Relaxed structures from a DFT study of O on Se's site in free-standing monolayer WSe2 (2H) under 4% biaxial tension

They can include metastable forms and reference structures, such as a clean host or a free molecule. Learned potentials proposed many of the starting structures, and made any amorphous part.

A slab (OSe71W36, charge +2, net moment 2 μB), relaxed in r2SCAN+rVV10:
108
Lattice="20.5869 0 0 -10.2934 17.8287 0 0 0 19" pbc="T T F"
Se 0.001 1.982 7.738
Se 3.413 1.996 7.973
Se 6.851 1.982 8.008
Se 10.294 1.987 8.015
Se 13.737 1.982 8.008
Se 17.175 1.996 7.973
Se -1.718 4.923 7.971
Se 1.719 4.923 7.971
Se 5.147 4.955 8.003
Se 8.58 4.95 8.019
Se 12.008 4.95 8.019
Se 15.44 4.955 8.003
Se -3.432 7.911 8.008
Se 0 7.919 7.992
Se 3.433 7.911 8.008
Se 6.86 7.921 8.018
Se 10.294 7.927 8.023
Se 13.728 7.921 8.018
Se -5.149 10.897 8.018
Se -1.713 10.89 8.009
Se 1.714 10.89 8.008
Se 5.15 10.897 8.017
Se 8.582 10.894 8.019
Se 12.005 10.894 8.019
Se -6.867 13.871 8.008
Se -3.438 13.865 8.01
Se 0 13.87 8.011
Se 3.439 13.865 8.009
Se 6.868 13.871 8.008
Se 10.294 13.871 8.004
Se -8.606 16.847 7.974
Se -5.152 16.845 7.99
Se -1.715 16.839 8.01
Se 1.715 16.839 8.01
Se 5.153 16.845 7.989
Se 8.607 16.847 7.974
W 0.001 0.159 9.532
W -1.585 2.895 9.528
W 1.585 2.894 9.529
W 3.402 0.012 9.591
W 6.85 0 9.624
W 10.294 0.005 9.632
W 13.737 0 9.624
W 17.186 0.012 9.591
W 5.121 2.975 9.617
W 8.568 2.967 9.636
W 12.02 2.967 9.635
W 15.467 2.975 9.616
W -3.416 5.915 9.616
W 0.001 5.909 9.59
W 3.417 5.916 9.616
W 6.857 5.937 9.636
W 10.294 5.943 9.642
W 13.731 5.937 9.636
W -5.141 8.909 9.636
W -1.714 8.899 9.624
W 1.714 8.899 9.624
W 5.142 8.909 9.636
W 8.572 8.913 9.642
W 12.015 8.913 9.642
W -3.427 11.883 9.633
W 0.001 11.884 9.63
W 3.428 11.883 9.632
W 6.872 11.891 9.636
W 10.294 11.901 9.637
W 13.716 11.891 9.636
W -8.587 14.878 9.618
W -5.156 14.874 9.624
W -1.723 14.856 9.63
W 1.724 14.856 9.63
W 5.157 14.874 9.624
W 8.588 14.878 9.617
O 0 1.986 10.533
Se 3.332 1.988 11.199
Se 6.831 1.978 11.246
Se 13.757 1.978 11.246
Se 17.256 1.988 11.199
Se -1.668 4.857 11.2
Se 1.668 4.856 11.2
Se 5.125 4.942 11.247
Se 15.462 4.942 11.247
Se -3.418 7.896 11.245
Se 0 7.887 11.232
Se 3.419 7.896 11.245
Se -1.71 10.883 11.25
Se 1.711 10.883 11.25
Se -6.872 13.89 11.247
Se -3.442 13.871 11.249
Se 0 13.87 11.25
Se 3.443 13.871 11.249
Se 6.873 13.89 11.247
Se 10.294 13.896 11.248
Se -1.722 16.84 11.249
Se 1.723 16.84 11.248
Se -8.638 16.922 11.201
Se -5.179 16.86 11.235
Se 5.179 16.86 11.235
Se 8.638 16.923 11.201
Se 10.294 1.983 11.256
Se 8.574 4.946 11.259
Se 12.014 4.945 11.259
Se 6.853 7.918 11.26
Se 10.294 7.927 11.262
Se 13.735 7.918 11.26
Se -5.145 10.899 11.254
Se 5.146 10.899 11.254
Se 8.581 10.901 11.26
Se 12.007 10.901 11.26

A slab (OSe71W36, charge +1, net moment 1 μB), relaxed in r2SCAN+rVV10:
108
Lattice="20.5869 0 0 -10.2934 17.8287 0 0 0 19" pbc="T T F"
Se 0 1.98 7.74
Se 3.409 1.997 7.973
Se 6.852 1.984 8.01
Se 10.294 1.983 8.016
Se 13.735 1.984 8.009
Se 17.178 1.997 7.973
Se -1.719 4.923 7.973
Se 1.72 4.923 7.973
Se 5.147 4.951 8.004
Se 8.577 4.951 8.02
Se 12.01 4.951 8.019
Se 15.44 4.951 8.004
Se -3.43 7.911 8.01
Se 0 7.916 7.991
Se 3.43 7.911 8.01
Se 6.862 7.922 8.02
Se 10.294 7.922 8.023
Se 13.725 7.922 8.02
Se -5.149 10.892 8.017
Se -1.717 10.89 8.011
Se 1.717 10.89 8.011
Se 5.15 10.892 8.016
Se 8.579 10.894 8.019
Se 12.009 10.894 8.02
Se -6.871 13.872 8.01
Se -3.435 13.866 8.011
Se 0 13.865 8.01
Se 3.435 13.866 8.01
Se 6.871 13.872 8.009
Se 10.294 13.865 8.004
Se -8.603 16.847 7.973
Se -5.152 16.84 7.991
Se -1.718 16.84 8.011
Se 1.718 16.84 8.01
Se 5.153 16.84 7.991
Se 8.604 16.847 7.973
W 0 0.15 9.529
W -1.584 2.894 9.529
W 1.585 2.894 9.529
W 3.405 0.014 9.589
W 6.847 0.001 9.623
W 10.294 0.001 9.631
W 13.74 0.001 9.623
W 17.183 0.014 9.589
W 5.117 2.972 9.616
W 8.57 2.968 9.635
W 12.017 2.968 9.635
W 15.47 2.972 9.615
W 0 5.91 9.589
W 3.418 5.915 9.616
W 6.855 5.937 9.636
W 10.294 5.94 9.641
W 13.733 5.937 9.635
W 17.169 5.915 9.615
W -5.141 8.907 9.635
W -1.71 8.898 9.623
W 1.711 8.898 9.623
W 5.141 8.907 9.635
W 8.577 8.914 9.641
W 12.011 8.914 9.641
W -6.864 11.892 9.635
W -3.433 11.883 9.631
W 0 11.881 9.629
W 3.433 11.883 9.631
W 6.865 11.892 9.635
W 10.294 11.893 9.635
W -5.157 14.868 9.623
W -1.718 14.857 9.629
W 1.718 14.857 9.629
W 5.157 14.868 9.623
W 8.595 14.88 9.615
W 11.993 14.88 9.616
O 0 1.979 10.53
Se 3.329 1.986 11.198
Se 6.833 1.979 11.243
Se 13.755 1.979 11.242
Se 17.259 1.986 11.198
Se -1.67 4.858 11.198
Se 1.67 4.858 11.198
Se 5.126 4.939 11.245
Se 15.462 4.938 11.244
Se -3.416 7.896 11.242
Se 0 7.885 11.231
Se 3.416 7.897 11.242
Se -1.714 10.884 11.246
Se 1.714 10.884 11.246
Se -6.877 13.891 11.242
Se -3.439 13.872 11.246
Se 0 13.865 11.248
Se 3.44 13.872 11.245
Se 6.877 13.891 11.242
Se 10.294 13.89 11.244
Se -1.725 16.841 11.246
Se 1.726 16.841 11.245
Se -8.635 16.922 11.198
Se -5.179 16.856 11.231
Se 5.18 16.856 11.231
Se 8.635 16.922 11.198
Se 10.294 1.978 11.252
Se 8.572 4.947 11.257
Se 12.016 4.946 11.256
Se 6.855 7.919 11.257
Se 10.294 7.922 11.26
Se 13.732 7.919 11.256
Se -5.145 10.894 11.253
Se 5.146 10.895 11.252
Se 8.577 10.902 11.256
Se 12.01 10.902 11.256

A slab (OSe71W36), relaxed in r2SCAN+rVV10:
108
Lattice="20.5869 0 0 -10.2934 17.8287 0 0 0 19" pbc="T T F"
Se 0.001 1.98 7.744
Se 3.408 1.999 7.97
Se 6.85 1.986 8.005
Se 10.294 1.984 8.012
Se 13.738 1.986 8.004
Se 17.18 1.998 7.969
Se -1.719 4.923 7.969
Se 1.72 4.922 7.97
Se 5.146 4.951 7.999
Se 8.577 4.951 8.014
Se 12.011 4.952 8.014
Se 15.441 4.951 7.998
Se -3.429 7.91 8.005
Se 0 7.914 7.988
Se 3.43 7.909 8.005
Se 6.862 7.922 8.014
Se 10.294 7.923 8.016
Se 13.726 7.922 8.014
Se -5.15 10.893 8.012
Se -1.717 10.89 8.007
Se 1.718 10.889 8.007
Se 5.15 10.893 8.011
Se 8.579 10.896 8.014
Se 12.009 10.896 8.015
Se -6.873 13.874 8.006
Se -3.436 13.867 8.008
Se 0 13.866 8.007
Se 3.437 13.867 8.006
Se 6.874 13.874 8.004
Se 10.294 13.867 7.999
Se -8.605 16.849 7.97
Se -5.154 16.842 7.989
Se -1.719 16.841 8.007
Se 1.719 16.841 8.007
Se 5.155 16.842 7.987
Se 8.606 16.848 7.97
W 0.001 0.151 9.529
W -1.584 2.895 9.528
W 1.585 2.895 9.529
W 3.403 0.016 9.588
W 6.846 0.004 9.621
W 10.294 0.002 9.628
W 13.742 0.004 9.619
W 17.185 0.016 9.587
W 5.117 2.975 9.614
W 8.57 2.969 9.631
W 12.019 2.969 9.63
W 15.472 2.975 9.613
W 0.001 5.909 9.587
W 3.42 5.913 9.613
W 6.855 5.938 9.631
W 10.294 5.941 9.636
W 13.733 5.937 9.631
W 17.168 5.914 9.613
W -5.141 8.907 9.631
W -1.711 8.897 9.62
W 1.711 8.897 9.62
W 5.141 8.907 9.631
W 8.577 8.914 9.636
W 12.01 8.914 9.636
W -6.865 11.894 9.631
W -3.433 11.884 9.628
W 0 11.881 9.625
W 3.434 11.884 9.627
W 6.866 11.893 9.631
W 10.294 11.894 9.631
W -5.159 14.869 9.621
W -1.719 14.858 9.626
W 1.719 14.858 9.625
W 5.16 14.869 9.619
W 8.597 14.881 9.613
W 11.99 14.881 9.614
O 0 1.98 10.54
Se 3.328 1.988 11.2
Se 6.832 1.982 11.241
Se 10.294 1.98 11.249
Se 13.757 1.982 11.24
Se 17.26 1.988 11.199
Se -1.67 4.858 11.199
Se 1.671 4.858 11.2
Se 5.126 4.94 11.244
Se 15.462 4.939 11.243
Se -3.416 7.895 11.241
Se 0 7.883 11.229
Se 3.417 7.895 11.241
Se -5.146 10.894 11.25
Se -1.714 10.883 11.242
Se 1.715 10.883 11.242
Se 5.147 10.895 11.249
Se -6.879 13.892 11.242
Se -3.44 13.873 11.243
Se 0.001 13.866 11.245
Se 3.441 13.873 11.242
Se 6.879 13.892 11.241
Se 10.294 13.89 11.244
Se -1.726 16.842 11.243
Se 1.727 16.842 11.242
Se -8.637 16.924 11.2
Se -5.181 16.858 11.23
Se 5.182 16.858 11.228
Se 8.637 16.924 11.199
Se 8.572 4.948 11.253
Se 12.016 4.948 11.252
Se 6.856 7.92 11.253
Se 10.294 7.923 11.256
Se 13.732 7.919 11.253
Se 8.578 10.902 11.253
Se 12.009 10.902 11.253

A slab (OSe71W36), relaxed in HSE06:
108
Lattice="20.5122 0 0 -10.2561 17.7641 0 0 0 19" pbc="T T F"
Se 0 1.974 7.746
Se 3.395 1.992 7.967
Se 6.827 1.98 8.005
Se 10.257 1.978 8.014
Se 13.686 1.98 8.006
Se 17.117 1.992 7.969
Se -1.714 4.905 7.968
Se 1.713 4.905 7.968
Se 5.13 4.935 7.997
Se 8.547 4.935 8.017
Se 11.966 4.935 8.017
Se 15.383 4.935 7.998
Se -3.418 7.882 8.006
Se 0 7.888 7.987
Se 3.418 7.882 8.006
Se 6.838 7.895 8.017
Se 10.256 7.895 8.02
Se 13.675 7.894 8.017
Se -5.131 10.854 8.013
Se -1.711 10.851 8.009
Se 1.712 10.851 8.009
Se 5.132 10.854 8.014
Se 8.547 10.856 8.017
Se 11.965 10.856 8.017
Se -6.848 13.823 8.005
Se -3.423 13.817 8.008
Se 0.001 13.816 8.009
Se 3.424 13.817 8.01
Se 6.848 13.823 8.006
Se 10.256 13.815 7.997
Se -8.574 16.788 7.968
Se -5.134 16.781 7.986
Se -1.711 16.781 8.008
Se 1.713 16.781 8.01
Se 5.134 16.78 7.989
Se 8.574 16.788 7.969
W 0.001 0.149 9.524
W -1.581 2.886 9.524
W 1.58 2.886 9.524
W 3.392 0.015 9.581
W 6.821 0.004 9.616
W 10.256 0.003 9.626
W 13.692 0.004 9.618
W 17.121 0.016 9.583
W 5.098 2.967 9.607
W 8.539 2.959 9.629
W 11.974 2.959 9.63
W 15.415 2.966 9.61
W -0.001 5.89 9.582
W 3.409 5.891 9.608
W 6.83 5.917 9.629
W 10.256 5.92 9.636
W 13.683 5.917 9.63
W 17.104 5.892 9.609
W -5.123 8.875 9.629
W -1.705 8.865 9.617
W 1.705 8.865 9.617
W 5.123 8.875 9.63
W 8.546 8.882 9.636
W 11.966 8.882 9.636
W -3.421 11.841 9.626
W 0 11.839 9.624
W 3.422 11.841 9.627
W -6.84 11.851 9.629
W 6.841 11.85 9.63
W 10.256 11.852 9.63
W -5.14 14.816 9.616
W -1.712 14.805 9.624
W 1.713 14.805 9.625
W 5.14 14.816 9.618
W 8.567 14.827 9.609
W 11.945 14.827 9.608
O 0.002 1.973 10.529
Se 3.317 1.981 11.189
Se 6.805 1.975 11.233
Se 10.256 1.974 11.245
Se 13.707 1.976 11.235
Se 17.195 1.982 11.191
Se -1.665 4.843 11.19
Se 1.665 4.841 11.19
Se 5.107 4.922 11.237
Se 8.54 4.93 11.248
Se 11.972 4.93 11.249
Se 15.406 4.922 11.238
Se -3.404 7.866 11.234
Se 0 7.855 11.222
Se 3.404 7.865 11.234
Se 6.83 7.891 11.249
Se 13.682 7.891 11.249
Se -1.709 10.844 11.237
Se 1.708 10.843 11.237
Se -5.128 10.856 11.244
Se 5.128 10.855 11.245
Se 8.547 10.864 11.249
Se 11.966 10.864 11.248
Se -6.855 13.844 11.233
Se -3.429 13.824 11.236
Se 0 13.816 11.24
Se 3.429 13.823 11.238
Se 6.856 13.844 11.234
Se 10.257 13.841 11.237
Se -5.163 16.797 11.221
Se -1.721 16.782 11.236
Se 1.72 16.782 11.237
Se 5.163 16.797 11.223
Se -8.603 16.862 11.189
Se 8.606 16.862 11.191
Se 10.256 7.895 11.254

A slab (OSe71W36, charge -1, net moment 1 μB), relaxed in r2SCAN+rVV10:
108
Lattice="20.5869 0 0 -10.2934 17.8287 0 0 0 19" pbc="T T F"
Se 0 1.981 7.743
Se 3.409 1.998 7.973
Se 6.851 1.986 8.009
Se 10.294 1.983 8.017
Se 13.737 1.985 8.009
Se 17.18 1.998 7.972
Se -1.719 4.922 7.972
Se 1.722 4.924 7.972
Se 5.148 4.952 8.003
Se 8.578 4.951 8.02
Se 12.011 4.951 8.021
Se 15.442 4.951 8.005
Se -3.429 7.91 8.01
Se 0.001 7.915 7.992
Se 3.431 7.91 8.009
Se 6.863 7.922 8.02
Se 10.294 7.923 8.023
Se 13.726 7.922 8.021
Se -5.149 10.893 8.017
Se -1.717 10.889 8.012
Se 1.718 10.89 8.011
Se 5.151 10.893 8.017
Se 8.579 10.895 8.02
Se 12.01 10.895 8.02
Se -6.873 13.873 8.009
Se -3.436 13.867 8.012
Se 0 13.866 8.012
Se 3.436 13.866 8.011
Se 6.873 13.873 8.009
Se 10.294 13.866 8.003
Se -8.605 16.848 7.973
Se -5.155 16.842 7.992
Se -1.719 16.841 8.012
Se 1.72 16.841 8.012
Se 5.155 16.841 7.992
Se 8.606 16.846 7.972
W 0 0.153 9.527
W -1.583 2.894 9.527
W 1.584 2.894 9.527
W 3.401 0.017 9.588
W 6.846 0.004 9.622
W 10.294 0.001 9.63
W 13.742 0.004 9.621
W 17.185 0.016 9.587
W 5.118 2.974 9.615
W 8.57 2.969 9.634
W 12.018 2.968 9.634
W 15.473 2.972 9.615
W -3.416 5.914 9.615
W 0 5.908 9.587
W 3.421 5.915 9.614
W 6.856 5.937 9.634
W 10.294 5.941 9.64
W 13.733 5.937 9.634
W -5.14 8.907 9.634
W -1.711 8.897 9.621
W 1.712 8.897 9.621
W 5.141 8.906 9.633
W 8.578 8.914 9.639
W 12.011 8.914 9.64
W -6.865 11.894 9.634
W -3.433 11.884 9.63
W 0 11.881 9.627
W 3.433 11.884 9.629
W 6.866 11.894 9.633
W 10.295 11.894 9.634
W -5.159 14.868 9.622
W -1.719 14.858 9.628
W 1.719 14.858 9.627
W 5.159 14.868 9.621
W 8.596 14.879 9.614
W 11.991 14.88 9.615
O 0 1.979 10.538
Se 3.327 1.989 11.197
Se 6.832 1.981 11.24
Se 10.294 1.979 11.249
Se 13.757 1.98 11.24
Se 17.262 1.988 11.197
Se -1.669 4.856 11.197
Se 1.672 4.857 11.195
Se 5.126 4.94 11.243
Se 15.463 4.938 11.241
Se -3.415 7.895 11.24
Se 0.001 7.882 11.226
Se 3.417 7.895 11.24
Se -5.146 10.895 11.249
Se -1.714 10.882 11.241
Se 1.715 10.883 11.241
Se 5.147 10.895 11.248
Se -6.878 13.893 11.241
Se -3.44 13.873 11.242
Se 0 13.866 11.244
Se 3.441 13.873 11.241
Se 6.879 13.893 11.24
Se 10.293 13.891 11.243
Se -1.726 16.842 11.242
Se 1.727 16.842 11.241
Se -8.638 16.924 11.197
Se -5.183 16.859 11.227
Se 5.183 16.858 11.226
Se 8.638 16.923 11.195
Se 8.572 4.947 11.253
Se 12.017 4.947 11.253
Se 6.856 7.919 11.253
Se 10.294 7.923 11.257
Se 13.733 7.919 11.253
Se 8.578 10.902 11.253
Se 12.01 10.903 11.253

A slab (OSe71W36, charge -2), relaxed in r2SCAN+rVV10:
108
Lattice="20.5869 0 0 -10.2934 17.8287 0 0 0 19" pbc="T T F"
Se 0.001 1.98 7.741
Se 3.411 2 7.977
Se 6.853 1.985 8.015
Se 10.294 1.984 8.024
Se 13.736 1.986 8.015
Se 17.178 1.999 7.977
Se -1.72 4.924 7.977
Se 1.722 4.925 7.977
Se 5.149 4.952 8.011
Se 8.578 4.952 8.028
Se 12.01 4.952 8.028
Se 15.44 4.952 8.012
Se -3.429 7.911 8.016
Se 0.001 7.916 7.998
Se 3.431 7.911 8.015
Se 6.863 7.923 8.027
Se 10.294 7.923 8.031
Se 13.726 7.923 8.028
Se -5.149 10.893 8.025
Se -1.717 10.891 8.018
Se 1.718 10.891 8.018
Se 5.15 10.893 8.024
Se 8.579 10.895 8.027
Se 12.01 10.896 8.028
Se -6.871 13.873 8.016
Se -3.435 13.867 8.019
Se 0 13.866 8.018
Se 3.436 13.867 8.018
Se 6.873 13.873 8.015
Se 10.294 13.865 8.011
Se -8.604 16.847 7.977
Se -5.153 16.842 7.998
Se -1.718 16.841 8.018
Se 1.719 16.841 8.018
Se 5.154 16.842 7.998
Se 8.605 16.846 7.977
W 0 0.153 9.526
W -1.581 2.893 9.525
W 1.583 2.894 9.527
W 3.401 0.017 9.589
W 6.847 0.004 9.625
W 10.294 0.001 9.634
W 13.741 0.005 9.625
W 17.186 0.017 9.589
W 5.119 2.973 9.618
W 8.57 2.969 9.638
W 12.019 2.969 9.638
W 15.47 2.973 9.618
W -3.417 5.916 9.618
W 0.001 5.908 9.589
W 3.419 5.916 9.617
W 6.856 5.938 9.638
W 10.294 5.941 9.644
W 13.733 5.938 9.638
W -5.14 8.907 9.638
W -1.711 8.898 9.625
W 1.713 8.898 9.625
W 5.141 8.907 9.637
W 8.578 8.914 9.644
W 12.011 8.914 9.644
W -6.864 11.895 9.638
W -3.432 11.884 9.635
W 0.001 11.882 9.632
W 3.434 11.885 9.634
W 6.866 11.894 9.637
W 10.294 11.894 9.638
W -8.593 14.881 9.618
W -5.158 14.868 9.625
W -1.718 14.859 9.632
W 1.719 14.858 9.631
W 5.16 14.868 9.624
W 8.595 14.881 9.618
O 0 1.981 10.536
Se 3.325 1.991 11.194
Se 6.831 1.981 11.242
Se 13.757 1.981 11.242
Se 17.263 1.989 11.195
Se -1.67 4.855 11.195
Se 1.672 4.856 11.194
Se 5.126 4.939 11.242
Se 15.463 4.939 11.242
Se -3.415 7.896 11.242
Se 0.001 7.881 11.226
Se 3.417 7.896 11.241
Se -1.713 10.883 11.243
Se 1.715 10.883 11.243
Se 5.147 10.895 11.25
Se -6.878 13.894 11.242
Se -3.44 13.874 11.243
Se 0.001 13.866 11.245
Se 3.442 13.874 11.243
Se 6.879 13.893 11.241
Se 10.294 13.892 11.242
Se -1.726 16.843 11.243
Se 1.728 16.842 11.243
Se -8.639 16.925 11.194
Se -5.183 16.859 11.226
Se 5.184 16.859 11.226
Se 8.64 16.924 11.194
Se 10.294 1.979 11.25
Se 8.572 4.947 11.255
Se 12.017 4.947 11.255
Se 6.856 7.92 11.254
Se 10.294 7.923 11.259
Se 13.733 7.92 11.255
Se -5.145 10.895 11.251
Se 8.578 10.903 11.254
Se 12.01 10.903 11.255

A slab (OSe71W36, charge -2, net moment 2 μB), relaxed in r2SCAN+rVV10:
108
Lattice="20.5869 0 0 -10.2934 17.8287 0 0 0 19" pbc="T T F"
Se 0.001 1.98 7.74
Se 3.411 2 7.977
Se 6.853 1.986 8.016
Se 10.294 1.984 8.025
Se 13.736 1.986 8.015
Se 17.177 1.999 7.976
Se -1.72 4.925 7.976
Se 1.721 4.925 7.977
Se 5.148 4.953 8.011
Se 8.578 4.952 8.028
Se 12.01 4.952 8.028
Se 15.44 4.952 8.011
Se -3.43 7.912 8.015
Se 0 7.916 7.998
Se 3.431 7.911 8.015
Se 6.862 7.923 8.028
Se 10.294 7.924 8.031
Se 13.726 7.923 8.028
Se -5.149 10.894 8.025
Se -1.717 10.891 8.018
Se 1.718 10.891 8.018
Se 5.15 10.893 8.024
Se 8.579 10.896 8.028
Se 12.009 10.896 8.029
Se -6.871 13.873 8.016
Se -3.435 13.868 8.018
Se 0 13.866 8.018
Se 3.436 13.867 8.018
Se 6.873 13.873 8.015
Se 10.294 13.866 8.011
Se -8.604 16.847 7.977
Se -5.153 16.842 7.998
Se -1.718 16.841 8.018
Se 1.719 16.841 8.018
Se 5.154 16.842 7.998
Se 8.604 16.847 7.976
W 0 0.154 9.526
W -1.582 2.894 9.524
W 1.581 2.894 9.526
W 3.402 0.017 9.589
W 6.847 0.005 9.625
W 10.294 0.001 9.634
W 13.74 0.005 9.625
W 17.186 0.017 9.589
W 5.119 2.974 9.618
W 8.57 2.969 9.638
W 12.019 2.969 9.638
W 15.471 2.972 9.618
W -3.417 5.917 9.618
W 0 5.908 9.589
W 3.419 5.916 9.618
W 6.855 5.938 9.639
W 10.294 5.941 9.645
W 13.733 5.938 9.638
W -5.139 8.908 9.638
W -1.712 8.899 9.625
W 1.713 8.898 9.625
W 5.14 8.907 9.638
W 8.577 8.915 9.645
W 12.011 8.915 9.645
W -6.864 11.895 9.638
W -3.432 11.885 9.634
W 0 11.882 9.631
W 3.433 11.885 9.634
W 6.865 11.894 9.638
W 10.294 11.895 9.639
W -8.594 14.881 9.618
W -5.158 14.868 9.625
W -1.718 14.859 9.632
W 1.719 14.859 9.631
W 5.159 14.868 9.625
W 8.595 14.882 9.618
O -0.002 1.981 10.535
Se 3.325 1.991 11.194
Se 6.832 1.981 11.242
Se 13.757 1.981 11.241
Se 17.263 1.99 11.194
Se -1.67 4.855 11.194
Se 1.671 4.855 11.194
Se 5.125 4.939 11.243
Se 15.463 4.939 11.242
Se -3.415 7.896 11.242
Se 0.001 7.882 11.226
Se 3.416 7.896 11.241
Se -1.713 10.883 11.243
Se 1.715 10.883 11.243
Se -6.877 13.894 11.242
Se -3.44 13.874 11.243
Se 0.001 13.866 11.245
Se 3.441 13.874 11.243
Se 6.879 13.894 11.241
Se 10.294 13.892 11.243
Se -1.726 16.842 11.243
Se 1.727 16.842 11.243
Se -8.639 16.926 11.193
Se -5.183 16.859 11.226
Se 5.184 16.859 11.226
Se 8.64 16.925 11.194
Se 10.295 1.979 11.251
Se 8.572 4.947 11.255
Se 12.017 4.947 11.255
Se 6.855 7.92 11.255
Se 10.294 7.924 11.26
Se 13.733 7.92 11.255
Se -5.145 10.896 11.251
Se 5.146 10.896 11.25
Se 8.578 10.903 11.255
Se 12.01 10.904 11.255

A slab (OSe71W36), relaxed in rev-vdW-DF2:
108
Lattice="20.6193 0 0 -10.3097 17.8569 0 0 0 19" pbc="T T F"
Se 0.001 1.984 7.726
Se 3.415 2.003 7.954
Se 6.862 1.99 7.99
Se 10.31 1.988 7.998
Se 13.757 1.99 7.989
Se 17.205 2.002 7.953
Se -1.723 4.933 7.953
Se 1.723 4.932 7.953
Se 5.156 4.961 7.983
Se 8.591 4.961 8.001
Se 12.029 4.961 8.001
Se 15.464 4.961 7.983
Se -3.436 7.924 7.99
Se 0 7.929 7.972
Se 3.436 7.924 7.99
Se 6.873 7.936 8.001
Se 10.31 7.936 8.004
Se 13.746 7.936 8.001
Se -5.158 10.911 7.998
Se -1.72 10.908 7.993
Se 1.72 10.908 7.992
Se 5.158 10.91 7.998
Se 8.592 10.913 8.001
Se 12.027 10.913 8.001
Se -6.883 13.895 7.991
Se -3.441 13.889 7.993
Se 0 13.889 7.993
Se 3.441 13.889 7.992
Se 6.884 13.895 7.99
Se 10.31 13.888 7.983
Se -8.618 16.874 7.954
Se -5.161 16.869 7.972
Se -1.721 16.868 7.993
Se 1.721 16.868 7.992
Se 5.161 16.868 7.971
Se 8.618 16.874 7.953
W 0 0.15 9.527
W -1.588 2.901 9.526
W 1.588 2.901 9.527
W 3.409 0.016 9.585
W 6.857 0.004 9.62
W 10.31 0.003 9.628
W 13.762 0.004 9.619
W 17.21 0.016 9.584
W 5.126 2.98 9.613
W 8.583 2.975 9.632
W 12.037 2.975 9.631
W 15.495 2.98 9.612
W 0 5.921 9.584
W 3.425 5.925 9.612
W 6.866 5.948 9.632
W 13.754 5.948 9.632
W 17.194 5.925 9.612
W 10.31 5.951 9.638
W -5.149 8.922 9.632
W -1.714 8.912 9.619
W 1.714 8.912 9.619
W 5.149 8.922 9.632
W 8.591 8.929 9.638
W 12.029 8.929 9.638
W -6.876 11.913 9.632
W -3.439 11.903 9.629
W 0 11.901 9.626
W 3.439 11.903 9.628
W 6.876 11.913 9.631
W 10.31 11.913 9.632
W -5.167 14.893 9.62
W -1.722 14.883 9.626
W 1.721 14.882 9.626
W 5.167 14.893 9.619
W 8.609 14.904 9.612
W 12.01 14.904 9.613
O 0 1.984 10.546
Se 3.334 1.993 11.212
Se 17.285 1.992 11.211
Se -1.674 4.868 11.211
Se 1.674 4.868 11.212
Se 0 7.896 11.242
Se -8.65 16.95 11.212
Se -5.19 16.885 11.243
Se 5.19 16.885 11.242
Se 8.649 16.949 11.211
Se 6.842 1.985 11.256
Se 10.31 1.984 11.265
Se 13.778 1.985 11.255
Se 5.134 4.948 11.259
Se 15.486 4.948 11.257
Se 8.585 4.956 11.269
Se 12.035 4.956 11.269
Se -3.422 7.908 11.255
Se 3.422 7.909 11.255
Se 6.866 7.933 11.269
Se 10.31 7.936 11.274
Se 13.753 7.932 11.269
Se -5.155 10.912 11.265
Se -1.717 10.9 11.257
Se 1.717 10.901 11.257
Se 5.155 10.913 11.265
Se 8.591 10.921 11.269
Se 12.028 10.921 11.269
Se -6.89 13.915 11.256
Se -3.446 13.896 11.258
Se 0 13.889 11.26
Se 3.447 13.896 11.257
Se 6.89 13.915 11.255
Se 10.309 13.913 11.259
Se -1.729 16.87 11.258
Se 1.729 16.87 11.257
